Relaxed structures: bilayer TaRhTe4

The layers stand free in vacuum.

One layer alone (2 Rh, 2 Ta and 8 Te atoms), relaxed in r2SCAN+rVV10:
12
Lattice="3.7679 0 0 0 12.6187 0 0 0 25.92" pbc="T T F"
Te 0 4.07 14.327
Te 0 10.165 14.458
Te 1.884 0.81 14.832
Te 1.884 7.123 14.983
Ta 1.884 3.358 16.212
Rh 0 5.858 16.337
Rh 1.884 9.462 16.274
Ta 0 11.961 16.4
Te 0 8.197 17.629
Te 0 1.891 17.78
Te 1.884 5.154 18.153
Te 1.884 11.249 18.286
